Relaxed structures: I41/amd TiO2(112) on I-42d ZnGeAs2(100)

2 cells of TiO2(112) on 1 of ZnGeAs2(100), with [11-1] along [010]; the film is strained by +4.3% and +3.6% in the plane and −4.4% along its normal. The learned potential PET-MAD placed the film on the substrate, for up to three pairs of terminations. DFT then relaxed up to 6 Å on each side of the interface, with the rest of the substrate held and the rest of the film rigid, and the same atoms of each slab alone.

The strained slab of I41/amd TiO2(112) alone (64 O and 32 Ti atoms), relaxed in r2SCAN+rVV10:
96
Lattice="5.655 0 0 0 11.166 0 0 0 30.72" pbc="T T F"
O 1.087 0.748 6.664
O 3.912 5.201 6.658
O 1.087 6.33 6.664
O 3.912 10.784 6.658
Ti 5.2 0.607 7.614
Ti 2.373 5.332 7.615
Ti 5.2 6.19 7.614
Ti 2.373 10.915 7.615
O 3.219 0.969 8.585
O 0.389 4.96 8.574
O 3.219 6.552 8.585
O 0.39 10.543 8.574
O 5.36 2.237 8.806
O 2.536 3.7 8.807
O 5.36 7.821 8.806
O 2.536 9.283 8.806
Ti 3.667 2.392 9.797
Ti 0.839 3.547 9.796
Ti 3.667 7.975 9.796
Ti 0.838 9.13 9.796
O 1.854 2.221 10.696
O 4.685 3.714 10.701
O 1.853 7.804 10.696
O 4.685 9.297 10.701
O 3.967 0.958 11.132
O 1.135 4.987 11.122
O 3.966 6.541 11.132
O 1.135 10.57 11.122
Ti 2.193 0.836 12.013
Ti 5.022 5.103 12.017
Ti 2.193 6.419 12.013
Ti 5.022 10.686 12.017
O 0.423 0.924 12.926
O 3.242 4.999 12.912
O 0.423 6.507 12.926
O 3.242 10.582 12.912
O 2.497 2.225 13.338
O 2.497 7.808 13.338
O 5.332 3.73 13.353
O 5.332 9.313 13.353
Ti 0.726 2.312 14.248
Ti 3.552 3.627 14.244
Ti 0.726 7.895 14.248
Ti 3.552 9.21 14.244
O 4.601 2.208 15.143
O 4.601 7.791 15.143
O 1.782 3.716 15.157
O 1.782 9.299 15.157
O 1.037 0.939 15.584
O 3.856 5.017 15.569
O 1.037 6.522 15.584
O 3.856 10.6 15.569
Ti 4.911 0.836 16.476
Ti 2.085 5.103 16.479
Ti 4.911 6.419 16.476
Ti 2.085 10.686 16.479
O 3.141 0.924 17.389
O 0.306 4.999 17.374
O 3.141 6.507 17.389
O 0.306 10.582 17.374
O 5.215 2.225 17.801
O 2.396 3.73 17.816
O 5.215 7.808 17.801
O 2.396 9.313 17.816
Ti 3.445 2.312 18.711
Ti 0.616 3.627 18.707
Ti 3.445 7.895 18.711
Ti 0.616 9.21 18.707
O 1.681 2.192 19.592
O 4.514 3.744 19.6
O 1.681 7.775 19.592
O 4.514 9.327 19.6
O 3.786 0.936 20.026
O 0.958 5.01 20.022
O 3.786 6.519 20.026
O 0.958 10.593 20.022
Ti 1.988 0.734 20.92
Ti 4.817 5.207 20.924
Ti 1.988 6.317 20.92
Ti 4.817 10.79 20.924
O 0.277 0.936 21.887
O 3.104 5.006 21.887
O 0.277 6.519 21.887
O 3.104 10.589 21.887
O 2.42 2.14 22.169
O 5.249 3.808 22.175
O 2.42 7.723 22.169
O 5.249 9.391 22.175
Ti 0.477 2.567 23.093
Ti 3.304 3.375 23.091
Ti 0.477 8.15 23.093
Ti 3.304 8.959 23.091
O 4.593 2.369 24.048
O 1.765 3.573 24.048
O 4.593 7.952 24.048
O 1.765 9.156 24.048

The interface (32 As, 16 Ge, 64 O, 32 Ti and 16 Zn atoms), relaxed in r2SCAN+rVV10:
160
Lattice="5.655 0 0 0 11.166 0 0 0 56" pbc="T T F"
As 1.062 0.611 7.475
As 4.942 9.987 7.578
Ge 0.466 8.264 9.048
Ge 2.905 10.941 8.972
Zn 0.352 2.243 9.132
Zn 2.192 6.415 9.326
As 4.122 1.42 10.335
As 1.391 4.216 10.258
As 4.322 7.1 10.312
As 1.526 9.775 10.605
Ge 5.593 5.573 11.741
Zn 5.608 0.058 11.774
Ge 2.806 2.842 11.774
Zn 2.9 8.329 11.867
As 1.417 1.396 13.207
As 4.241 4.187 13.203
As 1.41 6.979 13.207
As 4.241 9.77 13.21
Ge 2.828 0 14.62
Zn 0 2.792 14.62
Zn 2.828 5.583 14.62
Ge 0 8.374 14.62
As 4.238 1.396 16.034
As 1.414 4.187 16.038
As 4.245 6.979 16.034
As 1.414 9.77 16.031
Zn 0 0 17.448
Ge 2.828 2.792 17.448
Ge 0 5.583 17.448
Zn 2.828 8.374 17.448
As 1.417 1.396 18.862
As 4.241 4.187 18.858
As 1.41 6.979 18.862
As 4.241 9.77 18.865
Ge 2.828 0 20.275
Zn 0 2.792 20.275
Zn 2.828 5.583 20.275
Ge 0 8.374 20.275
As 4.238 1.396 21.689
As 1.414 4.187 21.693
As 4.245 6.979 21.689
As 1.414 9.77 21.686
Zn 0 0 23.103
Ge 2.828 2.792 23.103
Ge 0 5.583 23.103
Zn 2.828 8.374 23.103
As 1.493 1.29 24.521
As 4.196 4.214 24.486
As 1.42 7.022 24.522
As 4.295 9.745 24.551
Zn 5.559 2.677 25.722
Zn 2.841 5.668 25.949
Ge 0.084 8.437 26.007
Ge 2.939 11.097 26.02
As 1.281 4.129 27.011
As 4.198 1.507 27.372
As 4.307 7.052 27.366
As 1.516 9.775 27.556
Zn 0.596 0.742 28.407
Ge 2.324 2.588 28.572
Ge 5.489 5.304 28.555
Zn 2.771 8.071 28.938
As 3.481 4.399 29.896
As 1.678 6.091 29.944
O 3.361 8.253 30.844
O 0.445 2.901 31.065
O 0.566 8.992 31.207
O 3.32 1.737 31.304
Ti 1.672 7.763 32.045
Ti 4.524 2.96 32.072
Ti 4.618 8.769 32.085
Ti 1.715 2.045 32.172
O 5.481 7.353 32.869
O 2.578 3.355 33.014
O 2.715 8.782 33.139
O 5.486 1.852 33.163
O 4.693 10.302 33.246
O 1.857 0.412 33.284
O 4.713 4.63 33.263
O 1.918 6.1 33.298
Ti 0.213 5.945 34.228
Ti 0.155 0.382 34.313
Ti 3.028 4.792 34.252
Ti 2.979 10.305 34.28
O 1.178 4.601 35.147
O 4.036 6.124 35.143
O 4.008 0.504 35.181
O 1.182 10.157 35.161
O 3.293 3.338 35.6
O 0.461 7.394 35.558
O 0.482 1.755 35.652
O 3.313 8.948 35.653
Ti 4.346 1.903 36.494
Ti 1.516 3.219 36.49
Ti 4.346 7.486 36.494
Ti 1.516 8.802 36.49
O 2.566 1.799 37.389
O 5.401 3.307 37.403
O 2.566 7.382 37.389
O 5.401 8.89 37.403
O 4.656 0.53 37.83
O 1.82 4.608 37.815
O 4.656 6.113 37.83
O 1.82 10.191 37.815
Ti 2.876 0.427 38.721
Ti 0.05 4.695 38.725
Ti 2.876 6.011 38.721
Ti 0.05 10.278 38.725
O 1.106 0.516 39.634
O 3.925 4.591 39.62
O 1.106 6.099 39.634
O 3.925 10.174 39.62
O 3.18 1.817 40.046
O 3.18 7.4 40.046
O 0.36 3.322 40.061
O 0.36 8.905 40.061
Ti 1.409 1.903 40.956
Ti 4.235 3.219 40.953
Ti 1.409 7.486 40.956
Ti 4.235 8.802 40.953
O 5.284 1.799 41.851
O 2.465 3.307 41.866
O 5.284 7.382 41.851
O 2.465 8.89 41.866
O 1.72 0.53 42.293
O 4.539 4.608 42.278
O 1.72 6.113 42.293
O 4.539 10.191 42.278
Ti 5.594 0.427 43.184
Ti 2.768 4.695 43.188
Ti 5.594 6.011 43.184
Ti 2.768 10.278 43.188
O 3.837 0.544 44.077
O 1.004 4.575 44.069
O 3.837 6.127 44.077
O 1.004 10.158 44.069
O 0.282 1.81 44.499
O 3.11 3.319 44.503
O 0.282 7.393 44.499
O 3.11 8.902 44.503
Ti 4.141 2.007 45.401
Ti 1.312 3.117 45.397
Ti 4.141 7.591 45.401
Ti 1.312 8.7 45.397
O 2.427 1.806 46.364
O 5.256 3.319 46.364
O 2.427 7.389 46.364
O 5.256 8.902 46.364
O 1.743 4.523 46.646
O 1.743 10.106 46.646
O 4.573 0.608 46.652
O 4.573 6.191 46.652
Ti 2.627 0.176 47.568
Ti 5.456 4.95 47.57
Ti 2.627 5.759 47.568
Ti 5.456 10.533 47.57
O 1.089 0.373 48.525
O 3.917 4.752 48.525
O 1.089 5.956 48.525
O 3.917 10.335 48.525
